Relaxed structures from a DFT study of interstitial Si near the interface of SiO2 on Si3N4

They can include metastable forms and reference structures, such as a clean host or a free molecule. Learned potentials proposed many of the starting structures, and made any amorphous part.

A periodic cell (H11N81O75Si98, charge -1, net moment 1 μB), relaxed in r2SCAN:
265
Lattice="11.3 0 0 0 11.3 0 0.0291 0.0511 25.4063" pbc="T T T"
O 6.263 10.087 0.114
Si 6.845 8.576 0.238
N 1.777 6.449 0.32
Si 3.177 9.68 0.319
O 10.504 10.538 0.305
O 8.962 5.87 0.353
N 10.679 7.821 0.407
Si 9.602 2.174 0.603
O 4.948 5.887 0.747
N 4.161 8.318 0.8
O 11.043 2.89 0.866
N 1.643 9.215 0.886
Si 1.123 1.974 1.005
Si 6.075 4.761 1.024
N 8.249 3.019 1.148
N 3.737 11.092 1.085
Si 3.436 3.804 1.3
Si 5.468 10.851 1.26
Si 9.982 6.571 1.404
N 6.217 0.988 1.541
O 2.52 2.507 1.616
N 5.05 3.466 1.657
N 9.229 0.81 1.761
N 6.612 7.909 1.816
N 11.199 5.472 1.942
Si 1.516 6.103 1.947
Si 10.603 11.077 1.874
Si 7.731 1.535 1.98
N 0.659 0.835 2.161
N 2.701 4.943 2.325
N 7.075 5.228 2.359
Si 5.01 8.351 2.364
Si 1.287 9.122 2.593
Si 5.481 2.107 2.663
Si 8.001 3.831 2.653
N 10.965 9.713 2.839
N 5.188 9.99 2.778
Si 7.376 6.854 2.936
N 9.128 7.008 2.913
Si 3.736 10.951 2.879
H 10.241 9.028 3.023
N 1.489 7.474 3.086
N 7.052 2.504 3.302
Si 10.962 4.574 3.384
H 3.646 6.783 3.452
N 2.365 10.122 3.515
N 4.3 1.184 3.585
N 9.44 3.828 3.562
N 0.86 3.379 3.675
N 4.395 7.423 3.676
Si 0.683 1.648 3.781
Si 2.382 4.204 3.841
H 9.672 1.685 3.975
N 10.437 1.147 4.347
N 11.171 5.926 4.596
Si 9.674 6.65 4.575
N 6.823 7.215 4.574
Si 1.366 6.811 4.744
N 3.499 3.439 4.839
N 2.419 5.546 4.83
N 1.929 1.096 4.854
Si 3.509 1.798 5.042
Si 1.865 10.675 5.099
H 7.213 2.451 5.197
Si 5.221 7.125 5.161
Si 9.035 3.819 5.273
N 8.574 5.443 5.292
N 0.31 10.373 5.689
Si 10.272 0.278 5.764
H 11.268 4.027 5.838
N 9.228 7.782 5.802
N 7.953 2.641 5.871
Si 7.793 6.753 5.941
N 4.85 5.622 6.003
N 10.44 3.526 6.132
Si 3.361 4.761 6.066
N 1.805 7.666 6.21
N 3.035 10.119 6.253
N 8.921 10.653 6.278
H 5.511 10.648 6.429
N 5.017 8.238 6.536
N 4.118 1.512 6.64
Si 3.309 8.491 6.792
Si 9.261 9.038 6.927
Si 4.244 11.127 6.975
N 10.748 0.866 7.279
N 2.197 5.157 7.424
Si 5.747 5.259 7.426
N 6.939 6.563 7.386
Si 0.348 10.648 7.393
Si 7.439 2.514 7.509
N 6.073 3.569 7.654
Si 1.774 6.757 7.734
Si 7.97 10.923 7.727
Si 10.271 3.874 7.795
Si 6.299 8.148 7.83
N 7.66 9.185 7.755
N 6.784 0.89 7.876
Si 4.512 2.729 7.944
N 10.751 9.289 7.981
N 1.608 0.226 8.177
N 0.494 3.228 8.338
N 3.088 7.684 8.348
Si 0.51 1.539 8.4
N 8.944 2.83 8.397
Si 9.81 6.098 8.523
Si 1.871 4.108 8.714
N 4.198 10.866 8.705
N 3.131 3.072 8.941
N 4.873 5.562 8.866
N 0.44 6.86 8.964
Si 5.639 0.465 9.191
N 8.879 11.272 9.151
Si 0.187 8.601 9.342
Si 4.275 7.042 9.445
Si 2.587 10.977 9.449
Si 9.406 1.6 9.529
N 5.584 8.192 9.451
N 5.063 1.945 9.647
H 5.286 5.022 9.62
N 1.671 9.534 9.891
N 11.082 1.309 9.968
N 10.075 5.126 10.054
N 1.704 4.859 10.296
N 6.458 10.738 10.274
Si 3.569 2.308 10.421
Si 0.266 5.728 10.499
Si 8.048 11.287 10.627
N 2.42 0.98 10.713
H 9.358 5 10.75
Si 5.878 9.217 10.805
N 8.445 1.691 10.946
N 10.916 8.645 10.957
N 3.88 6.551 11.065
H 8.8 7.027 11.35
Si 0.656 0.888 11.358
Si 2.981 5.061 11.418
Si 1.182 9.229 11.502
N 3.704 3.504 11.743
Si 10.026 7.557 11.939
O 7.058 8.823 11.907
N 4.497 9.25 11.913
N 11.261 6.309 12.104
N 8.714 10.846 12.184
Si 3.811 7.714 12.335
N 0.929 10.697 12.303
Si 9.1 1.254 12.446
N 2.093 8.088 12.485
N 10.803 1.657 12.585
O 2.356 5.481 12.881
O 5.627 4.832 12.95
Si 7.459 10.027 12.968
N 6.108 11.155 13.033
Si 1.283 6.68 13.093
Si 4.564 3.605 13.269
Si 4.633 10.329 13.306
N 9.692 8.274 13.45
O 3.272 11.193 13.53
O 5.467 2.337 13.628
H 10.255 9.094 13.648
O 8.087 1.71 13.663
N 4.694 7.142 13.792
Si 1.712 10.801 13.809
Si 6.048 6.05 13.933
O 7.495 6.857 13.934
Si 6.555 1.227 13.957
Si 0.134 1.95 14.117
O 1.232 3.131 14.174
O 0.921 0.626 14.629
O 3.644 3.794 14.648
Si 8.435 8.06 14.576
N 7.601 9.559 14.639
O 0.978 6.927 14.667
O 1.558 9.509 14.75
N 4.885 9.645 14.903
O 10.288 2.273 15.195
O 6.247 5.228 15.332
Si 4.582 8.02 15.276
Si 2.275 3.337 15.412
O 6.436 0.631 15.482
Si 1.618 8.122 15.558
Si 6.322 10.294 15.622
O 3.142 7.768 15.952
O 9.077 7.883 16.052
O 2.45 1.917 16.239
O 5.715 7.481 16.343
O 1.535 4.396 16.454
Si 6.377 6.032 16.724
Si 10.251 2.066 16.788
O 10.524 5.865 16.802
O 0.844 8.305 16.951
O 8.762 1.601 17.144
O 6.198 10.034 17.233
O 0.096 1.041 17.268
Si 9.323 6.845 17.259
Si 1.702 0.963 17.37
Si 0.218 4.727 17.386
O 7.864 6.12 17.369
O 10.566 3.44 17.548
O 1.971 10.643 17.522
O 5.496 5.195 17.75
Si 1.221 9.332 18.155
O 4.71 2.838 18.332
Si 7.994 1.831 18.537
O 7.304 3.3 18.59
Si 5.85 10.822 18.61
O 4.389 0.211 18.734
O 6.842 0.761 18.722
O 2.278 1.647 18.727
Si 5.822 3.955 18.719
O 9.71 7.53 18.689
O 11.085 9.776 18.769
O 0.601 5.166 18.881
Si 3.85 1.699 19.103
O 2.091 8.474 19.246
Si 9.986 8.879 19.561
O 9.079 1.503 19.685
O 8.556 9.59 19.776
O 6.031 9.877 19.921
O 5.727 4.636 20.174
O 3.82 6.583 20.195
Si 0.734 5.003 20.483
Si 2.499 7.497 20.495
O 3.957 2.164 20.645
O 1.841 3.839 20.688
O 1.306 6.467 20.938
Si 7.362 9.861 20.855
Si 4.823 5.632 21.07
O 10.61 8.754 21.061
Si 8.969 1.004 21.224
O 10.645 4.564 21.256
O 7.66 0.048 21.482
Si 3.129 3.268 21.485
O 10.232 0.073 21.609
O 2.885 8.461 21.746
O 5.786 6.557 21.947
O 8.938 2.431 21.995
O 3.976 4.569 21.96
O 7.255 8.728 22.009
Si 10.825 9.967 22.149
Si 10.031 3.562 22.424
O 1.104 10.271 22.381
O 2.646 2.456 22.768
O 11.27 2.668 22.931
Si 6.802 7.405 22.865
Si 2.161 9.199 22.978
O 8.086 6.485 23.253
O 10.088 9.451 23.483
Si 1.384 2.918 23.639
O 9.323 4.328 23.666
O 1.416 4.604 23.699
O 1.229 8.137 23.781
O 3.639 6.527 23.962
O 3.194 9.804 24.074
Si 8.305 5.349 24.411
N 6.086 7.75 24.376
Si 2.502 5.486 24.548
H 9.547 1.721 24.64
O 1.475 1.841 24.845
O 6.876 4.757 24.954
Si 4.666 7.138 25.101
Si 9.932 9.231 25.076
O 3.302 4.213 25.153
O 8.411 8.856 25.331
Si 1.036 7.958 25.376

A periodic cell (H11N81O75Si98), relaxed in r2SCAN:
265
Lattice="11.3 0 0 0 11.3 0 0.0291 0.0511 25.4063" pbc="T T T"
O 6.335 10.112 0.113
N 1.818 6.434 0.239
Si 6.912 8.593 0.209
Si 3.257 9.71 0.268
O 10.543 10.568 0.3
O 9.004 5.907 0.351
N 10.757 7.845 0.391
Si 9.656 2.211 0.653
O 5.021 5.892 0.756
N 4.22 8.331 0.768
N 1.712 9.252 0.82
O 11.116 2.896 0.892
Si 1.188 1.967 1.015
Si 6.155 4.774 1.06
N 3.818 11.11 1.076
Si 3.527 3.772 1.239
N 8.331 3.06 1.262
Si 5.551 10.874 1.269
Si 10.04 6.604 1.38
N 6.308 0.999 1.613
O 2.605 2.485 1.615
N 5.127 3.47 1.688
N 9.296 0.833 1.806
Si 1.559 6.078 1.849
N 6.675 7.927 1.791
N 11.232 5.474 1.933
Si 10.657 11.092 1.865
Si 7.812 1.562 2.067
N 0.716 0.844 2.189
N 2.74 4.91 2.222
Si 5.07 8.364 2.325
N 7.135 5.258 2.416
Si 1.354 9.161 2.518
Si 5.555 2.12 2.717
Si 8.059 3.864 2.765
N 11.03 9.727 2.824
N 5.246 9.994 2.776
Si 7.44 6.904 2.933
N 9.196 7.076 2.894
N 1.549 7.493 2.937
H 10.318 9.009 2.915
Si 3.802 10.96 2.875
N 7.115 2.522 3.406
Si 11.013 4.598 3.394
H 3.744 6.751 3.396
N 2.419 10.133 3.504
N 4.364 1.19 3.626
N 4.466 7.417 3.632
N 0.906 3.396 3.674
N 9.512 3.847 3.691
Si 2.431 4.174 3.73
Si 0.732 1.669 3.795
H 9.743 1.825 4.012
N 10.482 1.266 4.405
Si 9.722 6.707 4.543
N 2.488 5.587 4.629
N 11.24 5.995 4.574
Si 1.454 6.873 4.553
N 6.885 7.356 4.569
N 3.547 3.463 4.819
N 1.99 1.131 4.865
Si 3.571 1.818 5.075
Si 5.29 7.18 5.122
Si 1.904 10.709 5.077
N 8.531 5.543 5.18
H 7.4 2.441 5.378
Si 9.073 3.973 5.404
N 0.34 10.426 5.659
Si 10.272 0.334 5.768
Si 3.433 4.879 5.816
Si 7.831 6.843 5.934
N 9.328 7.775 5.86
N 4.946 5.625 5.962
N 2.03 7.694 5.962
N 8.104 2.731 6.061
H 11.132 4.699 6.104
N 3.071 10.196 6.268
N 8.908 10.723 6.262
N 10.391 4.092 6.438
N 5.068 8.257 6.512
H 5.548 10.711 6.551
N 4.167 1.585 6.709
Si 3.382 8.559 6.722
Si 9.251 9.133 6.849
Si 4.257 11.185 7.047
N 2.403 5.014 7.229
N 10.738 0.901 7.275
Si 5.813 5.289 7.437
N 7.015 6.571 7.399
Si 1.959 6.665 7.366
Si 0.37 10.696 7.356
Si 7.541 2.556 7.693
N 6.085 3.577 7.715
N 7.671 9.176 7.669
Si 6.326 8.163 7.83
N 10.778 9.304 7.915
Si 8.069 10.933 7.861
N 6.887 0.939 8.036
Si 4.672 2.605 8.143
Si 10.33 3.947 8.09
N 1.56 0.253 8.246
N 3.072 7.66 8.234
N 0.543 3.184 8.415
Si 0.382 1.497 8.517
Si 1.939 4.101 8.634
Si 0.089 6.763 8.581
N 8.99 3.001 8.657
N 4.873 5.599 8.821
N 4.189 10.909 8.765
N 3.247 3.14 8.948
N 10.456 5.448 9.044
N 9.007 10.945 9.219
Si 5.691 0.427 9.3
Si 4.24 7.064 9.404
N 5.547 8.217 9.427
Si 0.088 8.841 9.451
Si 2.567 11.017 9.504
H 5.254 5.067 9.597
N 5.084 1.911 9.756
N 1.637 9.591 9.956
N 11.023 1.339 10.107
N 1.586 4.976 10.15
Si 9.567 2.406 10.208
N 6.499 10.707 10.338
Si 3.545 2.322 10.463
Si 8.188 11.226 10.592
N 2.408 1.011 10.745
Si 11.152 5.085 10.665
Si 5.843 9.207 10.827
N 3.809 6.543 11.006
H 8.784 7.079 11.048
N 8.378 1.63 11.094
N 10.174 3.787 11.085
N 10.862 8.76 11.066
Si 2.867 5.082 11.337
Si 0.625 0.867 11.458
Si 1.162 9.235 11.575
N 3.61 3.532 11.725
Si 9.926 7.549 11.841
O 6.974 8.748 11.94
N 4.415 9.224 11.908
N 11.068 6.223 11.98
H 10.253 3.561 12.069
N 8.678 10.756 12.234
Si 3.744 7.671 12.316
N 2.008 8.006 12.449
N 0.97 10.706 12.374
Si 9.008 1.111 12.602
N 10.719 1.527 12.723
O 2.174 5.414 12.782
O 5.586 4.769 12.915
Si 1.111 6.62 12.988
Si 7.386 9.966 12.983
N 6.04 11.093 13.057
Si 4.495 3.581 13.259
Si 4.57 10.274 13.334
N 9.586 8.192 13.387
H 10.067 9.08 13.496
O 5.379 2.284 13.6
O 3.254 11.194 13.609
N 4.633 7.066 13.744
O 8.007 1.593 13.807
Si 5.998 5.983 13.906
O 7.437 6.783 13.917
Si 1.707 10.768 13.901
Si 6.44 1.159 14.007
Si 0.094 1.852 14.226
O 1.216 3.011 14.168
O 3.578 3.789 14.633
O 0.829 6.873 14.572
Si 8.371 7.988 14.561
O 1.583 9.41 14.73
N 7.528 9.486 14.651
O 0.863 0.524 14.761
N 4.805 9.544 14.91
Si 4.501 7.914 15.249
O 10.281 2.274 15.291
O 6.181 5.159 15.307
Si 2.233 3.289 15.421
O 6.278 0.547 15.518
Si 1.544 8.003 15.504
Si 6.238 10.2 15.645
O 3.056 7.58 15.879
O 9.052 7.805 16.016
O 2.428 1.884 16.263
O 5.64 7.401 16.317
O 1.46 4.341 16.44
Si 6.319 5.962 16.702
O 10.468 5.796 16.825
Si 10.232 2.026 16.881
O 0.81 8.23 16.913
O 8.741 1.533 17.172
O 0.081 1.001 17.337
O 7.804 6.077 17.348
Si 9.27 6.793 17.252
O 6.147 9.94 17.257
Si 1.688 0.907 17.389
Si 0.177 4.68 17.421
O 1.958 10.582 17.483
O 10.537 3.393 17.657
O 5.443 5.125 17.731
Si 1.214 9.263 18.11
O 4.686 2.769 18.324
Si 7.955 1.778 18.552
O 7.268 3.246 18.57
Si 5.828 10.75 18.63
O 6.819 0.692 18.728
Si 5.788 3.897 18.707
O 9.656 7.499 18.675
O 11.084 9.714 18.731
O 4.37 0.137 18.762
O 2.271 1.57 18.752
O 0.615 5.157 18.89
Si 3.844 1.632 19.115
O 2.096 8.411 19.199
Si 9.978 8.846 19.539
O 9.04 1.497 19.708
O 8.567 9.592 19.764
O 6.035 9.825 19.952
O 5.722 4.59 20.158
O 3.848 6.554 20.188
Si 0.763 4.981 20.491
Si 2.525 7.471 20.47
O 3.979 2.124 20.646
O 1.867 3.811 20.685
O 1.343 6.442 20.95
Si 7.383 9.838 20.858
O 10.621 8.741 21.038
Si 4.845 5.6 21.064
Si 8.973 0.987 21.24
O 10.682 4.536 21.28
Si 3.156 3.236 21.479
O 7.675 11.317 21.507
O 10.255 0.066 21.588
O 2.93 8.465 21.695
O 5.824 6.517 21.941
O 8.964 2.407 22.029
O 3.995 4.541 21.965
O 7.312 8.69 22.001
Si 10.866 9.963 22.108
O 1.148 10.275 22.324
Si 10.067 3.534 22.444
O 2.676 2.41 22.759
Si 6.847 7.373 22.844
Si 2.222 9.221 22.924
O 11.298 2.631 22.958
O 8.124 6.446 23.24
O 10.163 9.462 23.47
Si 1.425 2.88 23.632
O 9.385 4.308 23.701
O 1.477 4.563 23.691
O 1.3 8.155 23.735
O 3.723 6.512 23.944
O 3.261 9.83 24.024
Si 8.361 5.341 24.417
N 6.151 7.751 24.363
Si 2.584 5.456 24.494
H 9.548 1.772 24.691
O 1.53 1.821 24.86
O 6.951 4.736 24.996
O 3.411 4.188 25.097
Si 4.736 7.132 25.088
Si 9.998 9.253 25.056
Si 1.109 7.971 25.322
O 8.481 8.865 25.319

A periodic cell (H11N81O75Si98, charge -1, net moment 1 μB), relaxed in r2SCAN:
265
Lattice="11.3 0 0 0 11.3 0 0.0291 0.0511 25.4063" pbc="T T T"
O 6.328 10.127 0.114
Si 6.901 8.607 0.214
O 9.009 5.906 0.342
N 1.814 6.445 0.262
Si 3.249 9.721 0.277
O 10.534 10.578 0.299
N 10.748 7.851 0.39
Si 9.646 2.221 0.658
O 5.019 5.9 0.754
N 4.213 8.343 0.773
N 1.704 9.263 0.825
O 11.108 2.907 0.883
Si 1.18 1.98 1.023
Si 6.15 4.78 1.063
N 3.813 11.126 1.074
N 8.327 3.076 1.271
Si 3.514 3.79 1.266
Si 5.544 10.89 1.272
Si 10.032 6.609 1.384
N 6.302 1.016 1.615
O 2.594 2.499 1.622
N 5.12 3.483 1.694
N 9.284 0.841 1.796
N 6.661 7.94 1.79
N 11.224 5.483 1.94
Si 1.55 6.094 1.878
Si 10.648 11.106 1.87
Si 7.806 1.578 2.075
N 0.707 0.856 2.189
N 2.735 4.927 2.253
Si 5.06 8.38 2.338
N 7.129 5.269 2.412
Si 1.347 9.174 2.529
Si 5.55 2.134 2.725
Si 8.055 3.879 2.777
N 11.021 9.738 2.819
N 5.239 10.015 2.776
Si 7.425 6.916 2.935
N 9.179 7.089 2.876
H 10.307 9.027 2.936
Si 3.795 10.985 2.88
N 1.535 7.51 2.958
N 7.109 2.536 3.41
Si 11.002 4.62 3.414
H 3.7 6.793 3.403
N 2.415 10.152 3.497
N 4.356 1.218 3.629
N 4.444 7.434 3.635
N 0.896 3.414 3.681
N 9.5 3.867 3.707
Si 0.725 1.686 3.806
Si 2.418 4.201 3.772
H 9.753 1.908 4.049
N 10.467 1.282 4.388
Si 9.708 6.742 4.534
N 11.219 6.018 4.571
Si 1.43 6.901 4.593
N 6.852 7.361 4.554
N 2.463 5.615 4.66
N 1.992 1.145 4.859
N 3.513 3.492 4.874
Si 3.563 1.842 5.094
Si 5.264 7.184 5.132
Si 1.903 10.722 5.079
N 8.527 5.58 5.179
H 7.393 2.468 5.393
Si 9.064 4.011 5.431
N 0.333 10.462 5.633
Si 10.262 0.364 5.767
N 9.285 7.859 5.775
Si 3.38 4.924 5.883
Si 7.822 6.891 5.92
N 4.922 5.633 5.972
N 1.988 7.72 5.996
N 8.102 2.756 6.07
H 11.094 4.769 6.157
N 3.069 10.197 6.26
N 8.901 10.754 6.258
N 10.374 4.124 6.466
N 5.053 8.266 6.513
H 5.55 10.714 6.523
N 4.174 1.583 6.708
Si 3.358 8.549 6.74
Si 9.28 9.161 6.848
Si 4.262 11.18 7.034
N 10.756 0.943 7.255
N 2.356 5.077 7.286
Si 0.38 10.736 7.337
Si 5.813 5.296 7.432
N 7.012 6.587 7.381
Si 1.816 6.728 7.458
Si 7.545 2.558 7.706
N 6.09 3.583 7.719
N 7.671 9.186 7.654
Si 6.323 8.174 7.824
Si 8.06 10.943 7.847
N 10.787 9.392 7.889
N 6.871 0.942 8.025
Si 4.678 2.606 8.144
Si 10.34 3.929 8.123
N 1.577 0.269 8.23
N 3.056 7.672 8.248
Si 11.016 6.787 8.317
N 0.563 3.17 8.408
Si 0.394 1.501 8.516
N 8.992 2.972 8.67
Si 1.936 4.113 8.665
N 4.88 5.605 8.815
N 4.195 10.897 8.751
N 3.257 3.146 8.944
N 10.489 5.361 9.098
N 8.989 10.969 9.206
Si 5.688 0.418 9.292
Si 4.225 7.062 9.393
N 5.544 8.214 9.421
Si 0.073 8.74 9.373
Si 2.563 10.99 9.484
H 5.258 5.074 9.592
N 5.086 1.901 9.753
N 1.636 9.565 9.918
N 11.026 1.318 10.103
Si 9.575 2.396 10.223
N 1.612 4.892 10.214
N 6.493 10.703 10.343
Si 3.545 2.311 10.454
Si 8.184 11.224 10.585
N 2.415 0.99 10.737
Si 11.188 5.049 10.662
Si 5.846 9.195 10.817
N 3.823 6.522 11.006
N 10.881 8.704 11.022
N 8.383 1.619 11.111
N 10.195 3.756 11.117
H 8.799 7.021 11.051
Si 0.64 0.836 11.437
Si 2.885 5.051 11.357
Si 1.161 9.203 11.525
N 3.639 3.502 11.74
Si 9.955 7.503 11.815
O 6.979 8.73 11.931
N 4.427 9.206 11.909
N 11.094 6.185 11.994
H 10.303 3.503 12.089
N 8.688 10.733 12.224
Si 3.747 7.653 12.306
N 2.017 7.994 12.443
N 0.972 10.668 12.354
Si 9.026 1.083 12.602
N 10.735 1.49 12.724
O 2.221 5.41 12.814
O 5.612 4.748 12.921
Si 1.131 6.6 12.984
Si 7.398 9.945 12.969
N 6.054 11.074 13.064
Si 4.523 3.556 13.258
Si 4.58 10.255 13.325
N 9.603 8.174 13.359
H 10.067 9.073 13.442
O 5.414 2.27 13.624
O 3.262 11.171 13.598
N 4.651 7.051 13.743
O 8.036 1.554 13.825
Si 6.013 5.969 13.902
O 7.457 6.761 13.92
Si 1.713 10.737 13.873
Si 6.466 1.135 14.012
Si 0.117 1.825 14.214
O 1.237 2.989 14.163
Si 8.398 7.971 14.539
O 3.606 3.764 14.639
O 0.846 6.855 14.575
N 7.544 9.463 14.642
O 1.598 9.396 14.735
O 0.889 0.5 14.751
N 4.816 9.53 14.91
Si 4.514 7.899 15.243
O 10.313 2.26 15.289
O 6.193 5.149 15.311
Si 2.253 3.272 15.41
O 6.301 0.524 15.527
Si 1.56 7.986 15.497
Si 6.254 10.176 15.633
O 3.072 7.567 15.883
O 9.077 7.789 16.001
O 2.443 1.87 16.265
O 5.651 7.394 16.321
O 1.479 4.325 16.435
Si 6.333 5.958 16.698
O 10.482 5.779 16.824
Si 10.255 2.014 16.873
O 0.828 8.213 16.913
O 8.758 1.533 17.166
Si 9.287 6.783 17.239
O 0.094 0.981 17.338
O 7.82 6.071 17.346
O 6.163 9.922 17.253
Si 1.702 0.892 17.383
Si 0.198 4.666 17.412
O 1.975 10.569 17.487
O 10.563 3.376 17.659
O 5.463 5.123 17.737
Si 1.226 9.248 18.104
O 4.697 2.769 18.337
Si 7.971 1.771 18.543
O 7.281 3.237 18.577
Si 5.843 10.742 18.615
O 6.838 0.681 18.716
O 2.281 1.557 18.75
Si 5.804 3.895 18.712
O 9.669 7.491 18.667
O 11.098 9.702 18.73
O 4.388 0.135 18.757
O 0.633 5.148 18.884
Si 3.853 1.625 19.116
O 2.106 8.404 19.204
Si 9.989 8.835 19.534
O 9.056 1.487 19.7
O 8.576 9.581 19.76
O 6.045 9.822 19.945
O 5.739 4.589 20.165
O 3.852 6.546 20.19
Si 0.77 4.974 20.485
Si 2.531 7.464 20.474
O 3.978 2.112 20.652
O 1.873 3.805 20.686
O 1.346 6.434 20.948
Si 7.391 9.833 20.852
O 10.624 8.731 21.038
Si 4.853 5.596 21.066
Si 8.986 0.981 21.233
O 10.685 4.532 21.269
Si 3.16 3.23 21.483
O 7.686 11.313 21.499
O 10.265 0.058 21.583
O 2.933 8.454 21.703
O 5.822 6.52 21.945
O 8.974 2.402 22.019
O 4.004 4.534 21.963
O 7.311 8.691 21.998
Si 10.87 9.953 22.109
O 1.152 10.263 22.321
Si 10.069 3.535 22.439
O 2.678 2.417 22.768
Si 6.841 7.379 22.851
Si 2.223 9.213 22.933
O 11.304 2.642 22.959
O 8.117 6.452 23.242
O 10.163 9.463 23.471
Si 1.427 2.893 23.644
O 9.373 4.312 23.684
O 1.478 4.576 23.695
O 1.299 8.152 23.744
O 3.714 6.52 23.954
O 3.257 9.833 24.028
Si 8.355 5.343 24.417
N 6.14 7.765 24.363
Si 2.575 5.47 24.516
H 9.532 1.793 24.692
O 1.529 1.833 24.866
O 6.944 4.74 24.994
O 3.396 4.202 25.12
Si 4.729 7.145 25.097
Si 9.991 9.26 25.061
Si 1.103 7.979 25.336
O 8.47 8.875 25.308
